Relaxed surfaces of Sc3Te4 (R3m)

Miller indices refer to the conventional cell with roughly a = 4.2 Å, c = 42.1 Å. A slab's termination, or an adsorbate's site, needn't be the most stable one. Unless it was free, the lattice is the bulk crystal's, which may come from another functional.

A (0001) slab (Sc3Te4), relaxed in r2SCAN+rVV10 with the first 3 atoms held:
7
Lattice="4.1221 0 0 -2.0611 3.5699 0 0 0 25.1894" pbc="T T F"
Te 0 2.38 10.866
Sc 2.061 1.19 12.588
Te 0 0 14.324
Te 0 0 7.448
Sc 2.061 1.19 8.954
Sc 0 2.38 16.207
Te 2.061 1.19 17.744
